Relaxed structures from a DFT study of Ti(CH3CH(CH3)O)3 adsorbed on Si-terminated C54-TiSi2(111)

They can include metastable forms and reference structures, such as a clean host or a free molecule. Learned potentials proposed many of the starting structures, and made any amorphous part.

A slab (C9H21O3Si64Ti33), relaxed in rev-vdW-DF2 with the first 40 atoms held:
130
Lattice="13.9682 0 0 -5.9337 13.0041 0 0 0 25" pbc="T T F"
Si 10.981 0.555 6
Si 1.509 2.181 6
Si 6.006 3.806 6
Si 10.502 5.432 6
Si 1.03 7.057 6
Si 5.526 8.683 6
Si -3.946 10.308 6
Si 0.551 11.934 6
Si 8.08 1.548 6.934
Si -1.392 3.174 6.934
Si 3.104 4.799 6.934
Si 7.601 6.425 6.934
Si -1.871 8.05 6.934
Si 2.625 9.676 6.934
Si 7.122 11.301 6.934
Si -2.35 12.927 6.934
Ti 13.449 0.798 7.256
Ti 3.977 2.423 7.256
Ti 8.473 4.049 7.256
Ti -0.999 5.674 7.256
Ti 3.498 7.3 7.256
Ti 7.994 8.925 7.256
Ti -1.478 10.551 7.256
Ti 3.019 12.176 7.256
Ti 6.051 0.165 8.19
Ti 10.548 1.791 8.19
Ti 1.076 3.416 8.19
Ti 5.572 5.042 8.19
Ti 10.068 6.667 8.19
Ti 0.597 8.293 8.19
Ti 5.093 9.918 8.19
Ti -4.379 11.544 8.19
Si 1.948 1.04 8.512
Si 6.445 2.666 8.512
Si 10.941 4.291 8.512
Si 1.469 5.917 8.512
Si 5.965 7.542 8.512
Si -3.506 9.168 8.512
Si 0.99 10.793 8.512
Si 5.486 12.419 8.512
Si 8.506 0.463 9.433
Si 12.998 2.083 9.454
Si 3.529 3.702 9.46
Si 8.025 5.331 9.459
Si -1.447 6.957 9.457
Si 3.056 8.572 9.457
Si 7.551 10.206 9.457
Si -1.933 11.827 9.456
Si 4.336 1.289 9.738
Si 8.839 2.925 9.725
Si -0.637 4.547 9.733
Si 3.861 6.168 9.743
Si 8.358 7.793 9.74
Si -1.121 9.423 9.738
Si 3.372 11.037 9.719
Si 7.865 12.676 9.734
Si 1.439 2.287 10.546
Si 5.932 3.916 10.539
Si 10.438 5.543 10.547
Si 0.966 7.156 10.541
Si 5.469 8.784 10.533
Si -4.016 10.418 10.549
Si 10.905 0.684 10.568
Si 0.485 12.047 10.556
Ti 6.824 1.538 11.13
Ti 11.31 3.161 11.114
Ti 1.836 4.771 11.137
Ti 6.338 6.4 11.149
Ti -3.136 8.03 11.137
Ti 1.349 9.639 11.102
Ti 5.856 11.278 11.125
Ti -3.611 12.905 11.141
Ti 13.304 0.913 11.914
Ti 3.889 2.555 11.903
Ti 8.405 4.159 11.901
Ti -1.078 5.804 11.9
Ti 3.415 7.446 11.9
Ti 7.918 9.058 11.899
Ti -1.538 10.684 11.915
Ti 2.952 12.309 11.857
Si 9.283 1.794 12.246
Si 4.739 0.219 12.255
Si -0.286 3.455 12.263
Si 4.202 5.098 12.277
Si 8.714 6.711 12.273
Si -0.759 8.338 12.263
Si 3.678 9.999 12.312
Si 8.235 11.593 12.256
Si 1.576 2.045 12.904
Si 6.095 3.726 12.893
Si 10.599 5.325 12.911
Si 1.121 6.94 12.896
Si 5.596 8.638 12.894
Si -3.842 10.208 12.91
Si 0.685 11.795 12.907
Si 11.066 0.237 13.07
H 6.62 1.433 14.647
Ti 3.03 11.998 14.621
O 4.876 12.718 14.779
H 2.649 8.356 15.064
H 7.57 12.432 15.191
H 12.517 1.815 15.261
O 2.956 10.353 15.298
O 7.968 0.168 15.527
H 0.46 9.463 15.463
C 6.974 1.181 15.667
H 8.438 2.779 15.651
C 2.56 9.114 15.87
H 6.635 11.081 15.888
C 11.581 0.005 16.004
H 10.925 2.074 16.032
C 6.894 12.143 16.01
H -0.54 12.739 15.992
C 11.859 1.495 16.084
C 7.616 2.414 16.286
C 1.107 9.2 16.314
H 6.875 3.222 16.38
C 5.807 0.633 16.475
H 5.007 1.385 16.542
H 4.556 8.727 16.616
H 0.772 8.232 16.714
H 4.975 12.71 16.826
H 12.36 1.726 17.035
C 3.524 8.762 16.994
H 7.429 12.268 16.963
H 0.989 9.966 17.097
H 8.011 2.181 17.287
H 3.275 7.776 17.413
H 6.132 0.369 17.493
H 3.465 9.51 17.799

A slab (C9H21O3Si64Ti33), relaxed in rev-vdW-DF2 with the first 40 atoms held:
130
Lattice="13.9682 0 0 -5.9337 13.0041 0 0 0 25" pbc="T T F"
Si 10.981 0.555 6
Si 1.509 2.181 6
Si 6.006 3.806 6
Si 10.502 5.432 6
Si 1.03 7.057 6
Si 5.526 8.683 6
Si -3.946 10.308 6
Si 0.551 11.934 6
Si 8.08 1.548 6.934
Si -1.392 3.174 6.934
Si 3.104 4.799 6.934
Si 7.601 6.425 6.934
Si -1.871 8.05 6.934
Si 2.625 9.676 6.934
Si 7.122 11.301 6.934
Si -2.35 12.927 6.934
Ti 13.449 0.798 7.256
Ti 3.977 2.423 7.256
Ti 8.473 4.049 7.256
Ti -0.999 5.674 7.256
Ti 3.498 7.3 7.256
Ti 7.994 8.925 7.256
Ti -1.478 10.551 7.256
Ti 3.019 12.176 7.256
Ti 6.051 0.165 8.19
Ti 10.548 1.791 8.19
Ti 1.076 3.416 8.19
Ti 5.572 5.042 8.19
Ti 10.068 6.667 8.19
Ti 0.597 8.293 8.19
Ti 5.093 9.918 8.19
Ti -4.379 11.544 8.19
Si 1.948 1.04 8.512
Si 6.445 2.666 8.512
Si 10.941 4.291 8.512
Si 1.469 5.917 8.512
Si 5.965 7.542 8.512
Si -3.506 9.168 8.512
Si 0.99 10.793 8.512
Si 5.486 12.419 8.512
Si -1.924 11.841 9.433
Si 8.502 0.456 9.454
Si 13.001 2.077 9.46
Si 3.528 3.705 9.459
Si 8.025 5.332 9.457
Si -1.441 6.948 9.456
Si 3.056 8.579 9.457
Si 7.538 10.201 9.456
Si 4.342 1.299 9.725
Si 8.835 2.921 9.733
Si -0.636 4.543 9.742
Si 3.861 6.167 9.74
Si 8.351 7.798 9.738
Si -1.124 9.412 9.72
Si 3.369 11.05 9.737
Si 7.874 12.667 9.738
Si 10.911 0.661 10.547
Si 1.435 2.29 10.537
Si 5.941 3.918 10.546
Si 10.438 5.531 10.54
Si 0.972 7.159 10.533
Si 5.453 8.792 10.548
Si -4.011 10.422 10.556
Si 0.476 12.063 10.566
Ti 6.814 1.535 11.114
Ti 11.307 3.146 11.136
Ti 1.841 4.774 11.148
Ti 6.336 6.405 11.138
Ti -3.146 8.015 11.103
Ti 1.361 9.651 11.122
Ti 5.861 11.278 11.142
Ti -3.606 12.917 11.131
Ti 13.359 0.928 11.904
Ti 3.908 2.535 11.9
Ti 8.393 4.178 11.899
Ti -1.082 5.821 11.9
Ti 3.421 7.434 11.898
Ti 7.935 9.058 11.915
Ti -1.547 10.685 11.859
Ti 2.875 12.293 11.915
Si 4.783 0.17 12.245
Si 9.186 1.829 12.262
Si -0.296 3.473 12.276
Si 4.216 5.087 12.274
Si 8.714 6.712 12.263
Si -0.815 8.374 12.313
Si 3.734 9.972 12.276
Si 8.277 11.597 12.255
Si 11.047 0.419 12.906
Si 1.597 2.103 12.892
Si 6.101 3.702 12.909
Si 10.592 5.306 12.894
Si 1.1 7.008 12.893
Si 5.63 8.587 12.907
Si -3.809 10.171 12.908
Si 0.639 11.616 13.053
Ti -1.437 10.378 14.632
H -3.763 12.833 14.602
O 0.433 11.076 14.756
H -2.157 6.82 14.985
O -1.566 8.737 15.31
H 2.308 9.263 15.284
H 2.278 11.748 15.355
O -2.448 11.556 15.509
H 4 1.147 15.637
H 9.812 8.169 15.566
C -3.43 12.584 15.629
C -2.104 7.529 15.836
C 1.451 11.179 15.816
H -5.038 11.164 15.935
C 1.919 9.782 16.173
C 3.153 0.807 16.252
H 2.425 1.63 16.314
H -0.148 6.821 16.446
C -3.507 7.781 16.366
C -4.617 12.057 16.421
H -5.406 12.822 16.472
H 1.091 9.189 16.591
H 0.513 12.949 16.642
H 10.021 6.844 16.738
C -1.146 6.975 16.881
H 2.723 9.837 16.922
C 0.859 11.96 16.974
H -3.484 8.512 17.189
H 3.515 0.579 17.266
H -1.514 6.007 17.252
H 0.007 11.421 17.416
H -4.313 11.793 17.445
H -1.061 7.667 17.734
H 1.622 12.101 17.754

A slab (C9H21O3Si64Ti33), relaxed in rev-vdW-DF2 with the first 40 atoms held:
130
Lattice="13.9682 0 0 -5.9337 13.0041 0 0 0 25" pbc="T T F"
Si 10.981 0.555 6
Si 1.509 2.181 6
Si 6.006 3.806 6
Si 10.502 5.432 6
Si 1.03 7.057 6
Si 5.526 8.683 6
Si -3.946 10.308 6
Si 0.551 11.934 6
Si 8.08 1.548 6.934
Si -1.392 3.174 6.934
Si 3.104 4.799 6.934
Si 7.601 6.425 6.934
Si -1.871 8.05 6.934
Si 2.625 9.676 6.934
Si 7.122 11.301 6.934
Si -2.35 12.927 6.934
Ti 13.449 0.798 7.256
Ti 3.977 2.423 7.256
Ti 8.473 4.049 7.256
Ti -0.999 5.674 7.256
Ti 3.498 7.3 7.256
Ti 7.994 8.925 7.256
Ti -1.478 10.551 7.256
Ti 3.019 12.176 7.256
Ti 6.051 0.165 8.19
Ti 10.548 1.791 8.19
Ti 1.076 3.416 8.19
Ti 5.572 5.042 8.19
Ti 10.068 6.667 8.19
Ti 0.597 8.293 8.19
Ti 5.093 9.918 8.19
Ti -4.379 11.544 8.19
Si 1.948 1.04 8.512
Si 6.445 2.666 8.512
Si 10.941 4.291 8.512
Si 1.469 5.917 8.512
Si 5.965 7.542 8.512
Si -3.506 9.168 8.512
Si 0.99 10.793 8.512
Si 5.486 12.419 8.512
Si 8.502 0.473 9.439
Si 12.997 2.082 9.458
Si 3.532 3.7 9.456
Si 8.027 5.332 9.451
Si -1.446 6.953 9.461
Si 3.048 8.585 9.467
Si 7.551 10.203 9.455
Si -1.925 11.831 9.463
Si 4.338 1.29 9.743
Si 8.838 2.934 9.725
Si -0.634 4.547 9.739
Si 3.858 6.165 9.727
Si 8.369 7.787 9.746
Si -1.126 9.415 9.732
Si 3.344 11.074 9.725
Si 7.867 12.669 9.744
Si 10.894 0.694 10.537
Si 1.442 2.29 10.539
Si 5.946 3.906 10.548
Si 0.958 7.165 10.546
Si 5.474 8.765 10.528
Si -4.04 10.404 10.526
Si 0.485 12.043 10.516
Si 10.438 5.537 10.551
Ti 6.822 1.517 11.142
Ti 11.313 3.151 11.147
Ti 1.846 4.781 11.137
Ti 6.35 6.39 11.134
Ti -3.139 8.03 11.143
Ti 1.363 9.654 11.13
Ti 5.817 11.285 11.088
Ti -3.619 12.896 11.152
Ti 13.36 0.936 11.897
Ti 3.901 2.554 11.897
Ti 8.392 4.172 11.897
Ti -1.079 5.813 11.905
Ti 3.428 7.406 11.887
Ti 7.905 9.068 11.885
Ti -1.558 10.687 11.886
Ti 3.016 12.29 11.969
Si 4.679 0.23 12.291
Si 9.232 1.808 12.263
Si -0.27 3.479 12.265
Si 4.227 5.073 12.255
Si 8.7 6.716 12.28
Si -0.751 8.351 12.264
Si 3.772 9.893 12.341
Si 8.153 11.607 12.387
Si 1.605 2.085 12.891
Si 6.105 3.689 12.913
Si 10.592 5.34 12.916
Si 1.136 6.958 12.905
Si 5.651 8.425 12.916
Si -3.86 10.255 12.87
Si 0.639 11.875 12.852
Si 11.117 0.548 13.033
O 3.714 10.783 13.942
Ti 5.87 10.989 13.898
H 1.898 10.065 14.59
O 5.316 12.881 14.68
H 8.331 9.072 14.949
H -0.661 1.73 15.075
C 2.844 10.378 15.069
H 3.574 8.329 15.168
O 6.826 10.41 15.313
H 10.905 2.5 15.37
H 2.274 12.449 15.364
H 13.782 0.081 15.569
C 13.154 0.943 15.83
C 3.447 9.206 15.819
C 7.833 9.54 15.826
C 11.689 0.552 15.906
H -4.661 11.125 15.947
C 2.603 11.583 15.957
H 6.464 7.874 16.052
H 9.72 1.437 16.178
C 10.775 1.741 16.158
H 4.423 9.476 16.251
H 3.515 11.854 16.507
H 2.773 8.921 16.642
C 8.857 10.36 16.597
C 7.185 8.443 16.658
H 1.815 11.344 16.687
H 5.619 12.795 16.694
H -0.485 1.336 16.804
H 7.953 7.745 17.023
H -4.306 9.709 16.968
H 11.026 2.206 17.123
H 6.66 8.871 17.526
H 8.383 10.86 17.456

A slab (C9H21O3Si64Ti33), relaxed in rev-vdW-DF2 with the first 40 atoms held:
130
Lattice="13.9682 0 0 -5.9337 13.0041 0 0 0 25" pbc="T T F"
Si 10.981 0.555 6
Si 1.509 2.181 6
Si 6.006 3.806 6
Si 10.502 5.432 6
Si 1.03 7.057 6
Si 5.526 8.683 6
Si -3.946 10.308 6
Si 0.551 11.934 6
Si 8.08 1.548 6.934
Si -1.392 3.174 6.934
Si 3.104 4.799 6.934
Si 7.601 6.425 6.934
Si -1.871 8.05 6.934
Si 2.625 9.676 6.934
Si 7.122 11.301 6.934
Si -2.35 12.927 6.934
Ti 13.449 0.798 7.256
Ti 3.977 2.423 7.256
Ti 8.473 4.049 7.256
Ti -0.999 5.674 7.256
Ti 3.498 7.3 7.256
Ti 7.994 8.925 7.256
Ti -1.478 10.551 7.256
Ti 3.019 12.176 7.256
Ti 6.051 0.165 8.19
Ti 10.548 1.791 8.19
Ti 1.076 3.416 8.19
Ti 5.572 5.042 8.19
Ti 10.068 6.667 8.19
Ti 0.597 8.293 8.19
Ti 5.093 9.918 8.19
Ti -4.379 11.544 8.19
Si 1.948 1.04 8.512
Si 6.445 2.666 8.512
Si 10.941 4.291 8.512
Si 1.469 5.917 8.512
Si 5.965 7.542 8.512
Si -3.506 9.168 8.512
Si 0.99 10.793 8.512
Si 5.486 12.419 8.512
Si -1.925 11.84 9.434
Si 8.502 0.456 9.454
Si 13.001 2.077 9.459
Si 3.529 3.705 9.459
Si 8.025 5.332 9.457
Si -1.441 6.948 9.456
Si 3.056 8.579 9.457
Si 7.538 10.201 9.457
Si 4.342 1.299 9.725
Si 8.835 2.921 9.732
Si -0.636 4.543 9.742
Si 3.862 6.167 9.74
Si 8.351 7.798 9.738
Si -1.124 9.411 9.72
Si 3.369 11.05 9.737
Si 7.874 12.667 9.739
Si 10.911 0.661 10.547
Si 1.435 2.29 10.537
Si 5.941 3.918 10.546
Si 10.438 5.532 10.54
Si 0.971 7.159 10.532
Si 5.454 8.792 10.548
Si -4.011 10.422 10.558
Si 0.476 12.063 10.567
Ti 6.814 1.536 11.112
Ti 11.307 3.146 11.136
Ti 1.841 4.774 11.148
Ti 6.336 6.405 11.138
Ti -3.146 8.015 11.103
Ti 1.361 9.651 11.12
Ti 5.861 11.278 11.142
Ti -3.606 12.917 11.132
Ti 13.359 0.929 11.904
Ti 3.909 2.534 11.9
Ti 8.393 4.178 11.899
Ti -1.083 5.821 11.899
Ti 3.421 7.434 11.898
Ti 7.935 9.058 11.916
Ti -1.547 10.685 11.859
Ti 2.876 12.293 11.915
Si 4.788 0.169 12.245
Si 9.186 1.829 12.261
Si -0.296 3.473 12.275
Si 4.216 5.087 12.273
Si 8.715 6.712 12.264
Si -0.816 8.374 12.314
Si 3.733 9.971 12.277
Si 8.277 11.598 12.257
Si 11.047 0.419 12.905
Si 1.597 2.105 12.891
Si 6.102 3.702 12.909
Si 10.593 5.302 12.893
Si 1.099 7.007 12.892
Si 5.63 8.587 12.907
Si -3.809 10.175 12.911
Si 0.643 11.607 13.052
Ti -1.433 10.376 14.632
H -3.684 12.896 14.603
O 0.452 11.035 14.747
H -2.351 6.882 14.959
O -1.61 8.741 15.314
H 2.368 11.538 15.286
H 2.111 9.071 15.424
O -2.408 11.582 15.511
H 4.152 1.15 15.582
C -3.343 12.652 15.629
H 9.75 8.338 15.696
C -2.202 7.554 15.829
C 1.485 11.11 15.795
H -5.004 11.307 15.988
C 3.302 0.858 16.217
H 2.611 1.712 16.276
H -0.267 6.703 16.304
C 1.794 9.703 16.267
C -3.554 7.882 16.446
H 6.703 0.036 16.465
C -4.538 12.189 16.451
H -5.292 12.989 16.502
H 0.911 9.245 16.738
C -1.23 6.895 16.798
H 9.933 6.964 16.815
C 0.999 12.049 16.881
H 2.608 9.729 17.006
H -1.639 5.935 17.144
H 3.672 0.634 17.23
H -3.435 8.582 17.287
H 0.093 11.654 17.364
H -4.226 11.93 17.474
H 1.78 12.166 17.648
H -1.059 7.54 17.674
